Relaxed point defects in MnCuAs (Pnma)

Each is one defect in a periodic cell, named by the atoms that it adds and removes. Nearby atoms may have rearranged, and its site needn't be the most stable one. Unless it was free, the lattice is the bulk crystal's, which may come from another functional.

One interstitial C atom (As24CCu24Mn24, net moment 0.3 μB), relaxed in r2SCAN with the lattice free:
73
Lattice="-6.6648 0.0001 7.1463 13.3828 0 0.0417 13.3295 11.5312 -14.2926" pbc="T T T"
As 21.663 10.568 -11.553
As 15.358 10.569 -11.433
Cu 12.792 10.569 -11.237
Cu 19.237 10.568 -10.958
Cu 14.154 8.63 -10.322
Cu 20.823 8.635 -10.245
As 11.653 8.687 -9.918
As 18.38 8.595 -9.724
Mn 9.786 10.569 -9.489
Mn 16.656 10.569 -9.278
Mn 13.044 10.569 -8.478
As 8.429 8.647 -8.066
Mn 19.943 10.569 -8.089
As 14.896 8.524 -8.043
Cu 10.9 8.651 -7.582
Cu 17.322 8.566 -7.529
Cu 15.251 10.569 -6.843
Cu 15.921 6.642 -6.693
Cu 9.258 6.74 -6.735
Cu 9.398 10.569 -6.672
As 17.777 10.569 -6.266
As 11.732 6.704 -6.232
As 18.433 6.775 -6.223
As 11.811 10.569 -6.205
C 6.305 10.569 -6.128
Mn 6.897 4.803 -5.893
Mn 13.643 4.803 -5.856
Mn 7.195 8.724 -5.86
Mn 13.565 8.594 -5.842
Mn 10.282 4.803 -4.814
Mn 17.023 4.803 -4.822
Mn 10.406 8.634 -4.772
Mn 16.834 8.633 -4.791
As 8.407 6.723 -4.463
As 15.087 6.697 -4.415
Cu 5.909 6.733 -4.009
Cu 12.604 6.708 -3.945
Cu 7.444 4.803 -3.184
Cu 14.15 4.803 -3.102
As 4.97 4.803 -2.685
As 11.661 4.803 -2.651
Mn 3.121 2.883 -2.321
Mn 9.761 2.915 -2.288
Mn 3.121 6.722 -2.321
Mn 9.761 6.691 -2.288
Mn 6.376 2.905 -1.277
Mn 6.376 6.701 -1.278
Mn 13.156 2.863 -1.208
Mn 13.156 6.742 -1.208
As 1.764 0.959 -0.919
As 8.231 1.082 -0.897
As 1.636 4.803 -0.877
As 8.308 4.803 -0.898
Cu 4.235 0.954 -0.436
Cu 10.657 1.04 -0.383
Cu 4.102 4.803 -0.406
Cu 10.89 4.803 -0.349
Cu 2.593 2.866 0.411
Cu 9.256 2.964 0.454
As 11.768 2.831 0.924
As 5.067 2.901 0.914
Mn 0.53 0.882 1.286
Mn 6.901 1.012 1.304
Mn 3.741 0.972 2.374
Mn 10.169 0.972 2.356
As 1.743 2.883 2.684
As 8.422 2.909 2.732
Cu -0.756 2.873 3.137
Cu 5.94 2.898 3.202
Cu 0.825 0.976 3.97
Cu 7.494 0.971 4.047
As -1.677 0.919 4.375
As 5.05 1.011 4.568
